Relaxed point defects in Li10ZnGeSi4Te4Se12 (C2)

Each is one defect in a periodic cell, named by the atoms that it adds and removes. Nearby atoms may have rearranged, and its site needn't be the most stable one. Unless it was free, the lattice is the bulk crystal's, which may come from another functional.

One Si vacancy (Ge3Li30Se36Si11Te12Zn3, charge -4), relaxed in r2SCAN+rVV10:
95
Lattice="6.4055 -8.8722 0.0116 6.4055 8.8722 0.0116 -2.8216 0 20.2806" pbc="T T T"
Ge 6.373 2.728 0.028
Ge 6.378 -3.059 0.08
Ge 6.384 8.665 0.08
Se 8.26 -4.37 0.614
Se 1.854 -1.438 0.68
Se 8.241 1.497 0.652
Li 10.042 -2.778 1.334
Li 3.726 0.139 1.31
Li 10.016 3.192 1.293
Te 5.699 -7.396 2.013
Te 5.75 4.388 2.006
Te 5.684 -1.585 2.185
Li 7.855 -5.678 2.692
Li 7.781 0.172 2.745
Li 7.917 6.075 2.803
Se 9.698 -1.366 3.342
Se 3.293 1.578 3.274
Se 3.283 -4.458 3.381
Si 5.097 2.731 3.914
Si 11.481 -0.157 3.981
Si 5.005 -3.192 4.133
Se 6.905 -4.353 4.522
Se 0.534 -1.257 4.487
Se 6.927 1.64 4.546
Li 8.66 -2.707 5.232
Li 2.59 0.119 5.233
Li 8.608 3.404 5.474
Te 4.409 4.398 5.722
Te 10.863 1.487 5.86
Te 4.317 -1.836 6.052
Li 6.287 0.055 6.426
Li 6.469 6.095 6.407
Li 6.648 -5.721 6.582
Se 8.327 -1.258 7.238
Se 2.098 1.652 7.153
Se 8.183 4.814 7.352
Si 3.877 2.845 7.738
Si 10.16 -0.099 7.805
Se 5.669 -4.525 8.347
Se 5.686 1.611 8.316
Se 5.607 7.522 8.271
Li 7.732 2.996 8.788
Li 7.494 -3.062 8.895
Li 1.298 0.064 8.957
Se 3.197 -1.373 9.291
Se 3.253 4.401 9.313
Se 9.576 1.361 9.458
Zn 5.12 -6 9.988
Zn 5.131 5.825 9.997
Zn 4.835 0.017 10.074
Se 6.829 -1.497 10.875
Se 6.931 4.362 10.877
Se 0.427 1.364 11
Li 2.57 -2.871 11.062
Li 2.409 2.993 11.242
Li 8.828 -0.04 11.397
Se 4.453 -4.368 11.936
Se 4.476 7.385 11.94
Se 4.459 1.643 11.972
Si 6.222 -3.05 12.401
Si -0.133 -0.212 12.514
Si 6.254 2.917 12.488
Se 1.647 4.654 13.001
Se 1.661 -1.395 13.111
Se 8.054 1.713 13.097
Li 3.476 0.206 13.747
Li 3.52 -5.675 13.779
Li 3.473 6.122 13.818
Te 5.528 -1.561 14.436
Te -0.904 1.339 14.486
Te 5.53 4.397 14.533
Li 1.173 3.219 14.98
Li 1.214 -2.724 15.145
Li 7.572 0.269 15.07
Se 3.028 1.651 15.748
Se 3.066 -4.314 15.786
Se 9.416 -1.33 15.822
Si 4.888 -3.135 16.35
Si -1.559 -0.202 16.42
Si 4.859 2.773 16.387
Se 6.684 -4.351 16.935
Se 0.241 -1.386 17.033
Se 6.668 1.6 16.989
Li 2.119 -5.677 17.638
Li 2.149 0.199 17.58
Li 2.1 6.107 17.637
Te 4.259 -1.511 18.212
Te 4.212 -7.439 18.333
Te 4.217 4.38 18.312
Li 6.295 0.188 19.014
Li -0.097 3.183 19.001
Li -0.1 -2.783 19.071
Se 1.68 1.512 19.645
Se 1.713 -4.366 19.672
Se 8.096 -1.428 19.702

One Ge vacancy (Ge2Li30Se36Si12Te12Zn3, charge -4), relaxed in r2SCAN+rVV10:
95
Lattice="6.4055 -8.8722 0.0116 6.4055 8.8722 0.0116 -2.8216 0 20.2806" pbc="T T T"
Ge 6.45 8.729 0.046
Ge 6.488 2.681 0.056
Se 7.815 -4.868 0.522
Se 1.896 -1.436 0.564
Se 8.366 1.488 0.712
Li 9.336 -2.952 0.985
Li 10.152 3.209 1.227
Li 3.816 0.054 1.342
Te 5.848 -1.637 2.009
Te 5.638 4.405 1.968
Te 5.913 -7.325 2.058
Li 7.925 6.002 2.582
Li 8.118 -5.649 2.722
Li 7.773 0.123 2.723
Se 9.732 -1.458 3.259
Se 3.397 -4.384 3.4
Se 3.419 1.507 3.402
Si 11.552 -0.259 3.749
Si 5.233 -3.147 3.799
Si 5.198 2.751 3.862
Se 0.576 -1.381 4.436
Se 7.077 1.738 4.544
Se 7.011 -4.308 4.591
Li 8.79 -2.677 5.179
Li 2.398 0.194 5.234
Li 8.886 3.283 5.308
Te 4.516 -1.59 5.829
Te 10.915 1.344 5.762
Te 4.502 4.367 5.8
Li 6.506 0.218 6.384
Li 6.532 6.129 6.416
Li 6.487 -5.743 6.453
Se 8.371 -1.249 7.227
Se 1.968 1.692 7.26
Se 8.368 4.694 7.314
Si 10.211 -0.084 7.745
Si 3.811 -3.004 7.798
Si 3.802 2.879 7.759
Se 5.574 -4.382 8.344
Se 5.589 1.551 8.317
Se 5.588 7.461 8.32
Li 7.604 -2.966 8.88
Li 1.212 -0.008 8.938
Li 7.614 2.954 8.928
Se 9.582 1.403 9.398
Se 3.168 4.37 9.406
Se 3.178 -1.533 9.468
Zn 4.992 5.885 10.15
Zn 4.994 -5.963 10.155
Zn 5.02 -0.031 10.151
Se 6.842 -1.551 10.847
Se 0.411 1.401 10.89
Se 6.822 4.381 10.873
Li 2.38 -2.945 11.409
Li 8.785 0.009 11.367
Li 2.379 2.956 11.364
Se 4.414 -4.36 11.958
Se 4.412 1.558 11.964
Se 4.403 7.473 11.977
Si 6.196 -3.012 12.524
Si 6.188 2.899 12.526
Si -0.22 -0.07 12.554
Se 8.02 1.718 13.038
Se 1.624 4.665 13.014
Se 1.609 -1.247 13.086
Li 3.456 -5.667 13.856
Li 3.52 0.189 13.87
Li 3.45 6.14 13.874
Te 5.501 -1.599 14.502
Te -0.948 1.432 14.483
Te 5.496 4.393 14.483
Li 7.537 0.273 15.08
Li 1.186 3.248 15.073
Li 1.237 -2.714 15.153
Se 3.048 -4.314 15.818
Se 9.378 -1.303 15.804
Se 3.015 1.66 15.75
Si 4.844 2.776 16.423
Si -1.612 -0.158 16.466
Si 4.839 -3.148 16.561
Se 0.232 -1.323 16.926
Se 6.68 1.645 16.946
Se 6.682 -4.371 16.978
Li 2.282 0.092 17.626
Li 2.017 6.179 17.667
Li 2.038 -5.554 17.821
Te 4.127 4.386 18.249
Te 4.304 -7.324 18.341
Te 4.265 -1.62 18.351
Li -0.224 -2.766 18.888
Li 6.248 0.182 18.958
Li 0.085 3.144 19.161
Se 1.376 -4.266 19.67
Se 8.117 -1.344 19.735
Se 1.826 1.421 19.686

One interstitial Se atom (Ge3Li30Se37Si12Te12Zn3, charge -2), loosely relaxed in r2SCAN+rVV10:
97
Lattice="6.4055 -8.8722 0.0116 6.4055 8.8722 0.0116 -2.8216 0 20.2806" pbc="T T T"
Ge 6.407 2.548 0.012
Ge 7.523 -2.587 0.321
Se 9.144 -4.462 0.607
Se 1.834 -1.287 0.574
Se 8.165 1.165 0.598
Li 3.596 0.282 1.4
Li 4.223 6.12 1.417
Li 9.768 2.919 1.472
Te 6.136 4.274 2.042
Te 5.749 -7.372 2.063
Te 5.444 -1.532 2.266
Li 7.914 -5.497 2.45
Li 1.849 -2.723 2.619
Li 7.685 -0.023 2.762
Se 9.785 -1.423 3.334
Se 3.32 1.751 3.376
Se 3.339 -4.507 3.565
Si 11.596 -0.241 3.88
Si 5.235 2.745 3.913
Si 5.116 -3.222 3.995
Se 0.637 -1.377 4.437
Se 7.024 -4.308 4.493
Se 7.021 1.571 4.589
Li 8.872 -2.768 5.203
Li 2.477 0.234 5.176
Li 8.797 3.129 5.467
Te 10.978 1.347 5.847
Te 4.608 4.366 5.834
Te 4.478 -1.65 5.947
Li 6.583 -5.716 6.438
Li 6.625 6.143 6.449
Li 6.505 0.126 6.488
Se 8.419 -1.311 7.196
Se 2.017 1.668 7.225
Se 8.339 4.638 7.415
Si 10.238 -0.148 7.776
Si 3.841 2.849 7.759
Si 3.781 -3.074 7.909
Se 5.608 1.524 8.347
Se 5.62 7.421 8.34
Se 5.582 -4.43 8.35
Li 7.616 -3.004 8.851
Li 1.227 -0.015 8.921
Li 7.605 2.901 9.028
Se 9.58 1.344 9.396
Se 3.183 4.343 9.375
Se 3.146 -1.566 9.531
Zn 4.978 -6.022 10.14
Zn 4.988 5.843 10.149
Zn 4.978 -0.05 10.158
Se 6.817 -1.572 10.77
Se 0.388 1.36 10.885
Se 6.79 4.347 10.928
Li 2.356 2.921 11.293
Li 2.347 -2.99 11.443
Li 8.748 -0.029 11.35
Se 4.378 -4.423 11.928
Se 4.353 1.533 11.97
Se 4.358 7.428 11.961
Si 6.172 -3.07 12.392
Si -0.261 -0.129 12.51
Si 6.132 2.85 12.536
Se 1.606 4.647 12.922
Se 7.954 1.654 13.038
Se 1.569 -1.272 13.088
Li 3.382 -5.734 13.809
Li 3.37 6.131 13.847
Li 3.425 0.206 13.87
Te 5.434 -1.63 14.336
Te -1.017 1.369 14.438
Te 5.416 4.385 14.465
Li 1.111 3.222 14.92
Li 1.152 -2.75 15.073
Li 7.489 0.192 15.052
Se 2.944 1.708 15.746
Se 2.94 -4.362 15.768
Se 9.315 -1.385 15.851
Si 4.782 -3.185 16.29
Si -1.665 -0.217 16.393
Si 4.796 2.785 16.398
Se 6.606 -4.373 16.819
Se 0.182 -1.365 16.898
Se 6.664 1.674 16.868
Li 2.106 0.162 17.527
Li 1.973 6.056 17.73
Li 1.968 -5.528 17.801
Te 4.233 -1.485 17.969
Te 4.165 -7.356 18.215
Te 4.15 4.328 18.358
Li 6.275 0.167 18.802
Li 0.006 3.079 18.868
Li -0.157 -2.608 18.976
Se 8.084 -1.322 19.728
Se 1.697 1.372 19.653
Se 1.024 -4.532 19.816
Se 3.39 -4.655 20.278
Ge 3.54 8.804 20.273

One interstitial Se atom (Ge3Li30Se37Si12Te12Zn3, charge -1, atomic moments summing to 0.6 μB), loosely relaxed in r2SCAN+rVV10:
97
Lattice="6.4055 -8.8722 0.0116 6.4055 8.8722 0.0116 -2.8216 0 20.2806" pbc="T T T"
Ge 6.42 8.807 0.017
Ge 7.077 -2.781 0.21
Se 1.87 -1.305 0.632
Se 8.069 1.124 0.597
Se 8.915 -4.21 0.732
Li 3.753 0.174 1.344
Li 10.634 -2.676 1.439
Li 9.761 2.889 1.372
Te 6.07 4.276 2.035
Te 5.753 -7.392 2.086
Te 5.748 -1.502 2.287
Li 7.983 -5.614 2.546
Li 1.706 -2.721 2.667
Li 7.9 0.103 2.882
Se 3.407 1.628 3.337
Se 3.386 -4.427 3.394
Se 9.846 -1.426 3.383
Si 11.647 -0.24 3.944
Si 5.246 2.736 3.931
Si 5.185 -3.245 3.981
Se 7.042 -4.372 4.521
Se 0.681 -1.365 4.512
Se 7.058 1.629 4.638
Li 8.85 -2.768 5.223
Li 2.512 0.24 5.21
Li 8.88 3.214 5.344
Te 4.565 4.35 5.826
Te 4.521 -1.655 5.899
Te 10.982 1.36 5.865
Li 6.585 -5.731 6.495
Li 6.523 0.141 6.506
Li 6.59 6.112 6.479
Se 8.413 -1.307 7.21
Se 2.022 1.653 7.228
Se 8.371 4.622 7.339
Si 10.228 -0.141 7.794
Si 3.836 2.837 7.778
Si 3.793 -3.083 7.87
Se 5.608 7.424 8.348
Se 5.59 -4.414 8.36
Se 5.609 1.521 8.357
Li 7.616 -2.991 8.882
Li 1.214 -0.018 8.921
Li 7.609 2.921 8.989
Se 9.57 1.356 9.402
Se 3.171 4.337 9.383
Se 3.153 -1.568 9.475
Zn 4.972 -6.016 10.145
Zn 4.982 -0.066 10.159
Zn 4.974 5.841 10.153
Se 6.817 -1.576 10.811
Se 0.388 1.372 10.878
Se 6.787 4.352 10.91
Li 2.362 2.921 11.323
Li 2.354 -2.986 11.397
Li 8.755 -0.027 11.352
Se 4.372 -4.416 11.94
Se 4.367 1.521 11.971
Se 4.36 7.434 11.964
Si 6.17 -3.083 12.42
Si -0.255 -0.125 12.494
Si 6.15 2.842 12.513
Se 7.993 1.683 13.021
Se 1.596 4.634 12.969
Se 1.575 -1.277 13.053
Li 3.394 -5.698 13.84
Li 3.383 6.122 13.84
Li 3.415 0.196 13.852
Te 5.454 -1.605 14.361
Te -0.993 1.381 14.436
Te 5.414 4.352 14.461
Li 1.142 -2.756 15.025
Li 7.554 0.167 14.975
Li 1.119 3.212 14.981
Se 2.961 -4.304 15.799
Se 9.372 -1.379 15.846
Se 2.934 1.644 15.771
Si 4.82 -3.158 16.307
Si -1.603 -0.217 16.375
Si 4.799 2.725 16.364
Se 6.652 1.581 16.806
Se 6.622 -4.35 16.886
Se 0.238 -1.372 16.879
Li 2.094 0.178 17.621
Li 1.96 -5.626 17.677
Li 2.012 6.103 17.702
Te 4.313 -1.45 18.049
Te 4.199 -7.381 18.212
Te 4.137 4.292 18.325
Li -0.258 -2.534 18.944
Li 6.381 0.229 18.858
Li -0.139 3.258 18.998
Se 0.732 -4.637 19.566
Se 8.148 -1.316 19.725
Se 1.568 1.52 19.655
Se 3.03 -4.804 20.196
Ge 3.53 2.567 20.285

One interstitial Te atom (Ge3Li30Se36Si12Te13Zn3, charge -2), loosely relaxed in r2SCAN+rVV10:
97
Lattice="6.4055 -8.8722 0.0116 6.4055 8.8722 0.0116 -2.8216 0 20.2806" pbc="T T T"
Ge 6.379 2.937 0.012
Ge 1.235 0.564 0.337
Se 8.114 -4.75 0.578
Se 2.781 -1.425 0.619
Se 8.241 1.684 0.579
Li 10.048 3.201 1.408
Li 9.766 -3.01 1.455
Li 4.296 0.249 1.453
Te 6.163 -1.641 2.049
Te 5.777 4.475 2.116
Te 5.549 -7.377 2.335
Li 1.593 -2.534 2.476
Li 8.26 0.267 2.631
Li 7.778 -5.869 2.812
Se 3.365 -4.179 3.372
Se 3.399 1.527 3.36
Se 9.786 -1.511 3.529
Si 5.263 -3.159 3.926
Si 5.219 2.698 3.901
Si 11.573 -0.259 4.006
Se 0.645 -1.373 4.504
Se 7.072 1.562 4.482
Se 7.058 -4.303 4.626
Li 2.47 0.183 5.217
Li 8.916 3.181 5.188
Li 8.856 -2.744 5.431
Te 4.602 -1.554 5.845
Te 4.585 4.296 5.855
Te 10.906 1.294 5.965
Li 6.517 -5.793 6.484
Li 6.627 0.209 6.472
Li 6.594 6.103 6.462
Se 2.014 1.643 7.204
Se 8.434 4.608 7.232
Se 8.359 -1.294 7.403
Si 3.846 -3.081 7.766
Si 3.832 2.806 7.783
Si 10.197 -0.129 7.924
Se 5.611 -4.408 8.35
Se 5.618 1.497 8.354
Se 5.59 7.391 8.366
Li 1.213 -0.052 8.857
Li 7.632 2.934 8.933
Li 7.607 -3.024 9.014
Se 3.172 -1.591 9.38
Se 3.167 4.294 9.402
Se 9.55 1.38 9.539
Zn 4.975 5.796 10.147
Zn 4.978 -5.98 10.158
Zn 4.973 -0.087 10.152
Se 0.407 1.374 10.775
Se 6.783 -1.577 10.917
Se 6.79 4.308 10.897
Li 2.35 -3.006 11.31
Li 2.33 2.929 11.358
Li 8.743 -0.041 11.453
Se 4.364 7.395 11.934
Se 4.35 -4.397 11.965
Se 4.344 1.506 11.958
Si -0.25 -0.124 12.391
Si 6.12 -3.067 12.53
Si 6.127 2.824 12.522
Se 1.585 -1.284 12.934
Se 1.54 4.623 13.038
Se 7.952 1.671 13.097
Li 3.331 0.221 13.84
Li 3.365 6.116 13.834
Li 3.407 -5.725 13.852
Te -0.98 1.334 14.323
Te 5.369 -1.532 14.449
Te 5.36 4.315 14.453
Li 1.077 -2.704 14.937
Li 1.069 3.151 15.042
Li 7.507 0.203 15.079
Se 2.905 -4.236 15.728
Se 9.32 -1.367 15.796
Se 2.888 1.558 15.843
Si -1.637 -0.206 16.288
Si 4.737 -3.127 16.38
Si 4.723 2.725 16.411
Se 6.631 -4.202 16.835
Se 0.173 -1.41 16.819
Se 6.578 1.586 16.91
Li 2.088 -5.755 17.556
Li 8.294 -2.529 17.79
Li 1.879 0.2 17.755
Te 4.287 -7.331 17.959
Te 4.139 4.496 18.193
Te 4.031 -1.577 18.314
Li -0.083 3.206 18.787
Li -0.052 -2.789 18.899
Li 6.081 0.332 18.942
Se 1.639 -4.507 19.659
Se 7.258 -1.571 19.796
Se 1.68 1.694 19.755
Ge 3.544 -3.345 20.276
Te 3.395 7.228 20.288

One interstitial Te atom (Ge3Li30Se36Si12Te13Zn3, charge -1, atomic moments summing to 0.6 μB), loosely relaxed in r2SCAN+rVV10:
97
Lattice="6.4055 -8.8722 0.0116 6.4055 8.8722 0.0116 -2.8216 0 20.2806" pbc="T T T"
Ge 6.432 2.916 0.018
Ge 0.868 0.412 0.25
Se 8.021 -4.809 0.575
Se 8.278 1.643 0.609
Se 2.617 -1.198 0.719
Li 9.727 -3.081 1.42
Li 10.162 3.113 1.352
Li 4.34 0.319 1.464
Te 6.124 -1.647 2.04
Te 5.78 4.415 2.14
Te 5.799 -7.342 2.343
Li 1.626 -2.621 2.523
Li 8.151 0.258 2.666
Li 7.968 -5.766 2.911
Se 3.435 -4.279 3.338
Se 9.822 -1.448 3.402
Se 3.45 1.506 3.401
Si 5.273 -3.171 3.939
Si 11.625 -0.277 3.992
Si 5.26 2.677 3.965
Se 0.663 -1.415 4.508
Se 7.111 1.556 4.546
Se 7.091 -4.259 4.664
Li 2.451 0.183 5.245
Li 8.928 3.194 5.215
Li 8.922 -2.681 5.344
Te 4.57 -1.571 5.837
Te 10.942 1.305 5.917
Te 4.594 4.305 5.864
Li 6.538 -5.771 6.505
Li 6.593 0.18 6.5
Li 6.593 6.101 6.495
Se 2.007 1.651 7.221
Se 8.432 4.604 7.234
Se 8.385 -1.299 7.341
Si 3.837 -3.086 7.784
Si 3.823 2.817 7.798
Si 10.207 -0.128 7.885
Se 5.612 -4.401 8.357
Se 5.609 1.507 8.358
Se 5.597 7.412 8.368
Li 1.209 -0.034 8.889
Li 7.618 2.942 8.934
Li 7.608 -2.996 8.988
Se 3.165 -1.584 9.383
Se 3.16 4.316 9.401
Se 9.56 1.39 9.481
Zn 4.98 -5.983 10.159
Zn 4.965 -0.079 10.153
Zn 4.965 5.818 10.154
Se 0.4 1.376 10.816
Se 6.778 -1.566 10.905
Se 6.783 4.33 10.89
Li 2.347 -2.99 11.324
Li 8.743 -0.026 11.398
Li 2.332 2.939 11.35
Se 4.346 7.411 11.948
Se 4.352 -4.393 11.962
Se 4.339 1.518 11.955
Si -0.259 -0.132 12.418
Si 6.129 -3.068 12.509
Si 6.128 2.832 12.501
Se 1.564 -1.297 12.982
Se 1.565 4.648 13.018
Se 7.956 1.675 13.058
Li 3.391 -5.723 13.831
Li 3.339 0.213 13.822
Li 3.368 6.139 13.863
Te -0.977 1.362 14.346
Te 5.363 -1.555 14.444
Te 5.379 4.321 14.453
Li 1.08 -2.717 14.996
Li 7.502 0.203 15.026
Li 1.128 3.13 14.977
Se 2.903 -4.293 15.757
Se 9.329 -1.318 15.825
Se 2.935 1.554 15.834
Si -1.618 -0.179 16.304
Si 4.744 -3.171 16.351
Si 4.777 2.71 16.387
Se 6.627 -4.274 16.781
Se 0.178 -1.379 16.876
Se 6.624 1.565 16.897
Li 2.048 -5.729 17.639
Li 8.292 -2.617 17.698
Li 1.925 0.229 17.725
Te 4.341 -7.284 18.032
Te 4.176 4.455 18.184
Te 4.026 -1.611 18.293
Li 0.01 3.268 18.83
Li 6.045 0.339 18.918
Li -0.173 -2.634 18.998
Se 1.523 -4.377 19.667
Se 7.087 -1.708 19.652
Se 1.728 1.693 19.742
Ge 3.499 -3.334 20.27
Te 3.149 7.09 20.271

One interstitial Li atom (Ge3Li31Se36Si12Te12Zn3, charge +1), relaxed in r2SCAN+rVV10:
97
Lattice="6.4055 -8.8722 0.0116 6.4055 8.8722 0.0116 -2.8216 0 20.2806" pbc="T T T"
Ge 6.428 -3.17 0.035
Se 1.885 -1.43 0.613
Se 8.255 1.543 0.641
Se 8.307 -4.393 0.758
Li 10.098 -2.639 1.126
Li 3.628 0.226 1.321
Li 9.979 3.212 1.274
Te 5.533 -7.598 1.915
Te 5.756 -1.523 2.007
Te 5.787 4.413 1.979
Li 7.516 -5.965 2.586
Li 7.897 0.152 2.666
Li 7.951 6.082 2.674
Li 2.947 4.69 3.225
Se 3.293 1.728 3.314
Se 3.395 -4.38 3.362
Se 9.683 -1.536 3.374
Si 5.179 -3.156 3.9
Si 11.515 -0.308 3.908
Si 5.19 2.786 3.898
Se 7.033 -4.319 4.485
Se 0.592 -1.342 4.452
Se 6.989 1.618 4.478
Li 2.429 0.279 5.199
Li 8.806 3.216 5.276
Li 8.725 -2.643 5.461
Te 4.541 -1.559 5.802
Te 10.875 1.341 5.778
Te 4.555 4.379 5.829
Li 6.503 -5.74 6.456
Li 6.52 0.262 6.481
Li 6.58 6.183 6.481
Se 1.976 1.699 7.211
Se 8.384 4.671 7.253
Se 8.32 -1.191 7.372
Si 3.81 -3.047 7.796
Si 10.202 -0.075 7.839
Si 3.785 2.863 7.809
Se 5.607 -4.352 8.314
Se 5.581 1.575 8.348
Se 5.582 7.48 8.337
Li 1.196 0.03 8.936
Li 7.58 -2.937 9.016
Li 7.599 2.995 8.964
Se 3.179 -1.524 9.378
Se 9.603 1.475 9.403
Se 3.159 4.389 9.387
Zn 5.023 -5.924 10.17
Zn 4.986 -0.034 10.179
Zn 4.989 5.879 10.165
Se 6.805 -1.512 10.943
Se 0.423 1.443 10.889
Se 6.803 4.396 10.914
Li 2.382 -2.937 11.346
Li 8.79 0.047 11.355
Li 2.385 2.992 11.378
Se 4.397 -4.342 11.979
Se 4.388 1.564 11.984
Se 4.393 7.495 11.954
Si 6.184 -3.036 12.539
Si -0.213 -0.078 12.487
Si 6.183 2.874 12.517
Se 1.62 -1.238 13.023
Se 8.023 1.725 13.048
Se 1.616 4.681 13.063
Li 3.467 6.157 13.826
Li 3.455 -5.681 13.858
Li 3.449 0.227 13.865
Te 5.479 -1.562 14.53
Te -0.909 1.405 14.475
Te 5.468 4.356 14.499
Li 1.166 -2.679 15.012
Li 7.589 0.277 15.037
Li 1.186 3.217 15.046
Se 2.972 -4.256 15.812
Se 9.416 -1.294 15.786
Se 2.992 1.633 15.835
Si 4.831 -3.183 16.418
Si -1.544 -0.209 16.373
Si 4.846 2.738 16.402
Se 6.605 -4.41 16.991
Se 0.24 -1.417 16.953
Se 6.647 1.549 16.964
Li 2.121 6.012 17.484
Li 2.108 -5.756 17.592
Li 2.101 0.15 17.628
Te 4.249 -7.44 18.302
Te 4.266 -1.539 18.346
Te 4.252 4.386 18.308
Li -0.027 -2.785 19.012
Li 6.338 0.224 19.022
Li -0.09 3.156 19.067
Se 8.127 -1.46 19.503
Se 1.771 -4.426 19.684
Se 1.672 1.508 19.676
Ge 3.552 2.721 20.247
Ge 3.583 8.593 20.201

One interstitial Zn atom (Ge3Li30Se36Si12Te12Zn4, charge +2), loosely relaxed in r2SCAN+rVV10:
97
Lattice="6.4055 -8.8722 0.0116 6.4055 8.8722 0.0116 -2.8216 0 20.2806" pbc="T T T"
Ge 6.486 8.574 0.011
Se 8.427 1.585 0.496
Se 1.969 -1.478 0.648
Se 8.356 -4.444 0.668
Li 10.189 -2.907 1.342
Li 3.711 0.184 1.294
Li 10.169 3.172 1.287
Te 5.788 -7.509 2.008
Te 5.871 -1.498 2.013
Te 5.928 4.324 2.043
Li 8.067 0.374 2.515
Li 7.912 -5.754 2.709
Li 8.067 6.038 2.705
Se 3.554 -4.42 3.405
Se 9.768 -1.445 3.382
Se 3.38 1.548 3.358
Si 5.256 -3.102 3.92
Si 11.647 -0.224 3.929
Si 5.222 2.672 3.853
Se 0.631 -1.398 4.487
Se 7.185 -4.173 4.577
Li 7.34 -1.142 4.598
Se 7.062 1.528 4.552
Zn 9.243 -2.907 5.319
Li 2.437 0.235 5.259
Li 8.89 3.183 5.292
Te 10.985 1.364 5.823
Te 4.576 -1.544 5.855
Te 4.741 4.264 5.889
Li 6.587 -5.662 6.492
Li 6.665 6.206 6.547
Li 6.535 0.334 6.702
Se 8.456 -1.367 7.107
Se 1.991 1.699 7.235
Se 8.432 4.649 7.241
Si 10.286 -0.121 7.79
Si 3.835 -3.073 7.852
Si 3.775 2.852 7.894
Se 5.589 -4.413 8.37
Se 5.6 7.424 8.383
Se 5.575 1.61 8.49
Li 7.55 -2.953 8.967
Li 1.191 0.027 8.968
Li 7.611 3.043 9
Se 9.512 1.336 9.347
Se 3.169 -1.537 9.398
Se 3.135 4.408 9.414
Zn 4.934 -6.001 10.208
Zn 4.955 -0.057 10.28
Zn 4.964 5.866 10.266
Se 6.785 -1.551 10.911
Se 0.347 1.405 10.903
Se 6.785 4.394 10.942
Li 2.354 -2.942 11.382
Li 8.751 -0.02 11.388
Li 2.322 2.946 11.368
Se 4.342 -4.382 11.983
Se 4.342 1.56 12.029
Se 4.348 7.466 12.025
Si 6.155 -3.086 12.517
Si -0.253 -0.101 12.535
Si 6.156 2.86 12.538
Se 1.599 -1.238 13.036
Se 8.003 1.706 13.019
Se 1.59 4.645 13.033
Li 3.411 -5.705 13.889
Li 3.42 0.212 13.911
Li 3.402 6.119 13.904
Te 5.46 -1.588 14.485
Te -0.949 1.394 14.501
Te 5.461 4.352 14.502
Li 1.179 -2.706 15.025
Li 7.58 0.245 15.009
Li 1.181 3.193 15.04
Se 2.977 -4.284 15.851
Se 9.375 -1.318 15.866
Se 2.99 1.631 15.862
Si 4.844 -3.198 16.403
Si -1.57 -0.229 16.404
Si 4.853 2.732 16.404
Se 0.24 -1.416 16.942
Se 6.67 1.552 16.927
Se 6.641 -4.39 16.966
Li 2.104 0.138 17.644
Li 2.077 6.067 17.64
Li 2.108 -5.763 17.659
Te 4.303 -1.524 18.316
Te 4.263 4.41 18.293
Te 4.262 -7.478 18.355
Li 6.452 0.133 18.944
Li -0.018 -2.779 18.985
Li -0.027 3.11 19
Se 1.789 -4.352 19.713
Se 1.771 1.511 19.705
Se 8.167 -1.503 19.767
Ge 3.662 2.732 20.22
Ge 3.709 -3.197 20.262

One interstitial Si atom (Ge3Li30Se36Si13Te12Zn3, charge +4), loosely relaxed in r2SCAN+rVV10:
97
Lattice="6.4055 -8.8722 0.0116 6.4055 8.8722 0.0116 -2.8216 0 20.2806" pbc="T T T"
Se 2.004 -1.485 0.583
Se 8.444 1.529 0.624
Se 8.348 -4.639 0.818
Li 9.74 -2.524 1.238
Li 3.861 0.014 1.17
Si 3.776 3.111 1.275
Li 10.222 3.144 1.358
Te 5.75 -7.612 1.996
Te 5.915 -1.595 2.047
Te 5.83 4.49 2
Li 8.045 0.242 2.719
Li 1.981 -2.435 2.817
Li 7.626 -5.873 2.914
Se 3.542 1.743 3.134
Se 3.369 -4.411 3.348
Se 9.703 -1.492 3.415
Si 5.146 -3.239 4.007
Si 11.52 -0.307 3.959
Si 5.406 2.892 4.1
Se 0.505 -1.515 4.482
Se 6.998 -4.291 4.611
Se 7.113 1.611 4.556
Li 8.811 -2.724 5.378
Li 2.236 -0.009 5.426
Li 8.952 3.194 5.374
Te 4.526 -1.54 5.786
Te 10.962 1.321 5.83
Te 4.544 4.377 5.909
Li 6.499 -5.711 6.573
Li 6.556 0.209 6.555
Li 6.566 6.146 6.602
Se 1.995 1.7 7.159
Se 8.37 -1.271 7.293
Se 8.39 4.658 7.26
Si 3.785 -3.049 7.846
Si 10.195 -0.12 7.86
Si 3.809 2.799 7.866
Se 5.579 -4.323 8.371
Se 5.598 1.528 8.392
Se 5.579 7.468 8.4
Li 1.156 0.079 8.938
Li 7.585 -2.934 8.992
Li 7.585 2.998 8.984
Se 3.133 -1.495 9.366
Se 9.558 1.444 9.383
Se 3.153 4.364 9.375
Zn 4.949 -5.945 10.176
Zn 4.958 -0.072 10.212
Zn 4.964 5.861 10.204
Se 6.792 -1.523 10.917
Se 0.368 1.466 10.893
Se 6.781 4.393 10.931
Li 2.354 -2.923 11.327
Li 8.782 0.018 11.342
Li 2.357 2.972 11.37
Se 4.335 -4.35 11.967
Se 4.355 1.538 11.992
Se 4.363 7.473 11.985
Si 6.143 -3.065 12.464
Si -0.246 -0.085 12.456
Si 6.171 2.822 12.472
Se 1.615 -1.195 12.983
Se 8.019 1.709 13.022
Se 1.563 4.668 13.038
Li 3.411 6.113 13.819
Li 3.416 -5.676 13.85
Li 3.329 0.324 13.913
Te 5.393 -1.528 14.417
Te -0.96 1.384 14.479
Te 5.432 4.293 14.466
Li 1.111 -2.722 14.845
Li 7.529 0.218 14.921
Li 1.105 3.241 15.002
Se 2.903 -4.213 15.806
Se 9.311 -1.333 15.77
Se 2.898 1.708 15.965
Si 4.784 -3.14 16.26
Si -1.627 -0.274 16.291
Si 4.865 2.695 16.353
Se 0.135 -1.544 16.841
Se 6.564 -4.296 16.936
Se 6.603 1.426 16.924
Li 2.103 -5.879 17.431
Li 1.953 -0.008 17.43
Li 2.108 6.03 17.503
Te 4.389 4.478 18.206
Te 4.203 -7.561 18.294
Te 4.3 -1.413 18.273
Li 6.042 -5.653 18.843
Li 0.026 -2.776 18.95
Li 6.578 0.14 19.03
Se 1.785 -4.512 19.612
Se 8.239 -1.649 19.683
Se 1.746 1.87 19.779
Ge 3.202 -2.834 20.071
Ge 3.957 2.924 20.216
Ge 3.648 8.546 20.278
